Relaxed structures: Fm-3m Co2MnGe(100) on C2/m Al2O3(100)

2 cells of Co2MnGe(100) on 2 of Al2O3(100), with [010] along [001]; the film is strained by +2.4% and −1.1% in the plane and −0.8% along its normal. The learned potential PET-MAD placed the film on the substrate, for up to three pairs of terminations. DFT then relaxed up to 6 Å on each side of the interface, with the rest of the substrate held and the rest of the film rigid, and the same atoms of each slab alone.

The interface (32 Al, 20 Co, 10 Ge, 10 Mn and 48 O atoms), relaxed in r2SCAN+rVV10:
120
Lattice="0 5.6097 0 -5.8057 0 0 0 0 50.4" pbc="T T F"
O -4.354 1.139 7.373
O -1.451 1.139 7.373
O -4.355 4.311 7.398
O -1.452 4.311 7.398
Al -2.902 5.534 7.632
Al 0 5.534 7.632
Al -4.354 2.719 8.211
Al -1.451 2.719 8.211
O -5.805 2.703 9.227
O -2.902 2.703 9.227
O -5.805 5.559 9.45
O -2.902 5.559 9.45
Al -4.354 5.522 10.417
Al -1.451 5.522 10.417
Al -5.805 2.798 11.108
Al -2.902 2.798 11.108
O -4.354 3.965 11.201
O -1.451 3.965 11.201
O -4.353 1.454 11.306
O -1.451 1.454 11.306
O -2.903 2.636 13.054
O 0 2.636 13.054
O -2.903 0.106 13.182
O 0 0.106 13.182
Al -4.354 1.284 13.224
Al -1.451 1.284 13.224
Al -2.903 4.162 13.992
Al 0 4.162 13.992
O -4.354 4.113 14.974
O -1.451 4.113 14.974
O -4.354 1.406 15.083
O -1.451 1.406 15.083
Al -2.903 1.357 16.065
Al 0 1.357 16.065
Al -4.354 4.235 16.833
Al -1.451 4.235 16.833
O -2.903 5.413 16.875
O 0 5.413 16.875
O -2.903 2.883 17.003
O 0 2.883 17.003
O -4.354 4.061 18.756
O -1.451 4.061 18.756
O -4.354 1.531 18.884
O -1.451 1.531 18.884
Al -2.903 2.709 18.926
Al 0 2.709 18.926
Al -4.354 5.587 19.694
Al -1.451 5.587 19.694
O -2.903 5.538 20.676
O 0 5.538 20.676
O -2.903 2.831 20.785
O 0 2.831 20.785
Al -4.354 2.782 21.767
Al -1.451 2.782 21.767
Al -2.903 0.05 22.534
Al 0 0.05 22.534
O -4.354 1.228 22.576
O -1.451 1.228 22.576
O -4.354 4.308 22.704
O -1.451 4.308 22.704
O -5.805 5.48 24.467
O -2.905 5.48 24.467
O -5.805 2.951 24.584
O -2.905 2.951 24.584
Al -4.355 4.126 24.632
Al -1.452 4.124 24.63
Al -5.8 1.401 25.401
Al -2.909 1.401 25.401
O -4.355 1.369 26.391
O -1.452 1.371 26.37
O -4.354 4.23 26.5
O -1.451 4.229 26.494
Al -2.9 4.209 27.48
Al -0.002 4.209 27.48
Al -1.451 1.397 28.222
O -2.898 0.153 28.333
O -0.005 0.153 28.333
Al -4.354 1.398 28.286
O -2.896 2.646 28.312
O -0.006 2.646 28.312
Co -2.859 0.015 30.443
Co -0.042 0.016 30.443
Co -2.867 2.785 30.437
Co -0.034 2.786 30.437
Mn -4.354 1.4 31.978
Ge -1.451 1.402 32.029
Ge -4.354 4.205 31.969
Mn -1.451 4.204 32.012
Co -5.797 2.804 33.396
Co -2.91 2.804 33.396
Co -5.798 5.605 33.395
Co -2.909 5.605 33.395
Ge -4.354 1.4 34.819
Mn -1.451 1.4 34.806
Mn -4.354 4.205 34.804
Ge -1.451 4.205 34.82
Co -5.805 2.803 36.221
Co -2.902 2.803 36.221
Co -5.805 5.607 36.221
Co -2.902 5.607 36.221
Mn -4.354 1.4 37.628
Ge -1.451 1.4 37.628
Ge -4.354 4.205 37.628
Mn -1.451 4.205 37.628
Co -5.805 2.803 39.035
Co -2.902 2.803 39.035
Co -5.805 5.607 39.035
Co -2.902 5.607 39.035
Ge -4.354 1.4 40.441
Mn -1.451 1.4 40.441
Mn -4.354 4.205 40.441
Ge -1.451 4.205 40.441
Co -5.805 2.803 41.848
Co -2.902 2.803 41.848
Co -5.805 5.607 41.848
Co -2.902 5.607 41.848
Mn -4.354 1.4 43.255
Ge -1.451 1.4 43.255
Ge -4.354 4.205 43.255
Mn -1.451 4.205 43.255

The strained slab of Fm-3m Co2MnGe(100) alone (20 Co, 10 Ge and 10 Mn atoms), relaxed in r2SCAN+rVV10:
40
Lattice="0 5.6097 0 -5.8057 0 0 0 0 25.92" pbc="T T F"
Co -5.801 2.799 6.502
Co -2.897 2.801 6.501
Co -5.799 5.606 6.501
Co -2.898 5.604 6.502
Mn -4.35 1.396 8.042
Ge -1.447 1.397 8.03
Ge -4.35 4.202 8.03
Mn -1.447 4.201 8.042
Co -5.801 2.799 9.437
Co -2.899 2.799 9.437
Co -5.801 5.604 9.437
Co -2.898 5.604 9.437
Mn -1.447 1.397 10.845
Mn -4.35 4.202 10.845
Ge -4.349 1.397 10.857
Ge -1.447 4.201 10.857
Co -5.801 2.799 12.257
Co -2.898 2.799 12.257
Co -5.801 5.604 12.257
Co -2.898 5.604 12.257
Mn -4.349 1.397 13.663
Ge -1.447 1.397 13.663
Ge -4.349 4.202 13.663
Mn -1.447 4.202 13.663
Co -5.801 2.799 15.07
Co -2.898 2.799 15.07
Co -5.801 5.604 15.07
Co -2.898 5.604 15.07
Ge -4.349 1.397 16.477
Mn -1.447 1.397 16.477
Mn -4.349 4.202 16.477
Ge -1.447 4.202 16.477
Co -5.801 2.799 17.884
Co -2.898 2.799 17.884
Co -5.801 5.604 17.884
Co -2.898 5.604 17.884
Mn -4.349 1.397 19.29
Ge -1.447 1.397 19.29
Ge -4.349 4.202 19.29
Mn -1.447 4.202 19.29

The interface (32 Al, 20 Co, 10 Ge, 10 Mn and 48 O atoms), relaxed in r2SCAN+rVV10:
120
Lattice="0 5.6097 0 -5.8057 0 0 0 0 50.4" pbc="T T F"
O -4.354 1.139 7.168
O -1.451 1.139 7.168
O -4.355 4.311 7.193
O -1.452 4.311 7.193
Al -2.902 5.534 7.427
Al 0 5.534 7.427
Al -4.354 2.719 8.007
Al -1.451 2.719 8.007
O -5.805 2.703 9.022
O -2.902 2.703 9.022
O -5.805 5.559 9.246
O -2.902 5.559 9.246
Al -4.354 5.522 10.212
Al -1.451 5.522 10.212
Al -5.805 2.798 10.903
Al -2.902 2.798 10.903
O -4.354 3.965 10.996
O -1.451 3.965 10.996
O -4.353 1.454 11.101
O -1.451 1.454 11.101
O -2.903 2.636 12.849
O 0 2.636 12.849
O -2.903 0.106 12.977
O 0 0.106 12.977
Al -4.354 1.284 13.019
Al -1.451 1.284 13.019
Al -2.903 4.162 13.787
Al 0 4.162 13.787
O -4.354 4.113 14.769
O -1.451 4.113 14.769
O -4.354 1.406 14.878
O -1.451 1.406 14.878
Al -2.903 1.357 15.86
Al 0 1.357 15.86
Al -4.354 4.235 16.628
Al -1.451 4.235 16.628
O -2.903 5.413 16.67
O 0 5.413 16.67
O -2.903 2.883 16.798
O 0 2.883 16.798
O -4.354 4.061 18.551
O -1.451 4.061 18.551
O -4.354 1.531 18.679
O -1.451 1.531 18.679
Al -2.903 2.709 18.721
Al 0 2.709 18.721
Al -4.354 5.587 19.489
Al -1.451 5.587 19.489
O -2.903 5.538 20.471
O 0 5.538 20.471
O -2.903 2.831 20.58
O 0 2.831 20.58
Al -4.354 2.782 21.562
Al -1.451 2.782 21.562
Al -2.903 0.05 22.33
Al 0 0.05 22.33
O -4.354 1.228 22.372
O -1.451 1.228 22.372
O -4.354 4.308 22.5
O -1.451 4.308 22.5
O -2.903 5.481 24.256
O 0 5.488 24.259
O -2.903 2.963 24.374
O 0 2.969 24.369
Al -4.354 4.137 24.438
Al -1.452 4.137 24.438
Al -2.903 1.404 25.166
Al 0 1.418 25.167
O -4.354 1.375 26.138
O -1.452 1.375 26.138
O -4.354 4.239 26.317
O -1.452 4.239 26.317
Al -2.903 4.232 27.315
Al 0 4.204 27.313
Al -4.355 1.405 27.978
Al -1.451 1.405 27.978
O 0 2.598 28.04
O -2.903 0.216 28.071
O 0 0.135 28.249
O -2.903 2.678 28.227
Mn -2.906 2.829 30.609
Mn -0.003 5.585 30.606
Ge -0.003 2.82 30.903
Ge -2.907 5.593 30.912
Co -4.358 1.402 32.11
Co -1.454 1.402 32.11
Co -4.358 4.206 32.141
Co -1.454 4.206 32.141
Mn -2.906 0.004 33.597
Ge -0.004 0.001 33.589
Ge -2.906 2.802 33.589
Mn -0.004 2.799 33.595
Co -4.358 1.402 34.985
Co -1.455 1.402 34.985
Co -4.358 4.206 34.985
Co -1.455 4.206 34.985
Mn -2.906 2.804 36.401
Ge -0.004 2.804 36.401
Ge -2.906 5.609 36.401
Mn -0.004 5.609 36.401
Co -4.358 1.402 37.807
Co -1.455 1.402 37.807
Co -4.358 4.207 37.807
Co -1.455 4.207 37.807
Ge -2.906 2.804 39.214
Mn -0.004 2.804 39.214
Mn -2.906 5.609 39.214
Ge -0.004 5.609 39.214
Co -4.358 1.402 40.621
Co -1.455 1.402 40.621
Co -4.358 4.207 40.621
Co -1.455 4.207 40.621
Mn -2.906 2.804 42.027
Ge -0.004 2.804 42.027
Ge -2.906 5.609 42.027
Mn -0.004 5.609 42.027
Co -4.358 1.402 43.434
Co -1.455 1.402 43.434
Co -4.358 4.207 43.434
Co -1.455 4.207 43.434

The strained slab of Fm-3m Co2MnGe(100) alone (20 Co, 10 Ge and 10 Mn atoms), relaxed in r2SCAN+rVV10:
40
Lattice="0 5.6097 0 -5.8057 0 0 0 0 25.92" pbc="T T F"
Mn -0.004 0.001 6.54
Mn -2.906 2.806 6.54
Ge -2.906 0.001 6.68
Ge -0.004 2.806 6.68
Co -4.358 1.404 7.994
Co -1.455 1.404 7.993
Co -4.358 4.209 7.993
Co -1.455 4.209 7.993
Mn -2.906 0.001 9.438
Mn -0.004 2.806 9.438
Ge -0.004 0.001 9.453
Ge -2.906 2.806 9.453
Co -4.358 1.404 10.845
Co -1.455 1.404 10.845
Co -4.358 4.209 10.845
Co -1.455 4.209 10.845
Ge -2.906 0.001 12.257
Mn -0.004 0.001 12.257
Mn -2.906 2.806 12.257
Ge -0.004 2.806 12.257
Co -4.358 1.404 13.663
Co -1.455 1.404 13.663
Co -4.358 4.209 13.663
Co -1.455 4.209 13.663
Mn -2.906 0.001 15.07
Ge -0.004 0.001 15.07
Ge -2.906 2.806 15.07
Mn -0.004 2.806 15.07
Co -4.358 1.404 16.477
Co -1.455 1.404 16.477
Co -4.358 4.209 16.477
Co -1.455 4.209 16.477
Ge -2.906 0.001 17.884
Mn -0.004 0.001 17.884
Mn -2.906 2.806 17.884
Ge -0.004 2.806 17.884
Co -4.358 1.404 19.29
Co -1.455 1.404 19.29
Co -4.358 4.209 19.29
Co -1.455 4.209 19.29
